Relaxed structures: Mn3Au11

In Mn3Au11, every Au atom was replaced by Cu, Pd, Ag or Cd. Each began in the structure of Mn3Au11, and the atoms and the lattice relaxed within its symmetry.

Mn3Pd11 (C2/m), held on the lattice of Mn3Au11, spin-polarized, relaxed in PBEsol (VASP):
{"group": "C2/m", "cell": {"a": 9.104, "b": 3.949, "c": 12.846, "beta": 97.81}, "sites": [["Mn", "2a", 0, 0, 0], ["Mn", "4i", 0.0714, 0.5, 0.3577], ["Pd", "2c", 0, 0, 0.5], ["Pd", "4i", 0.071, 0.5, 0.8576], ["Pd", "4i", 0.142, 0, 0.7138], ["Pd", "4i", 0.1425, 0, 0.2151], ["Pd", "4i", 0.2141, 0.5, 0.0711], ["Pd", "4i", 0.2146, 0.5, 0.5711]]}
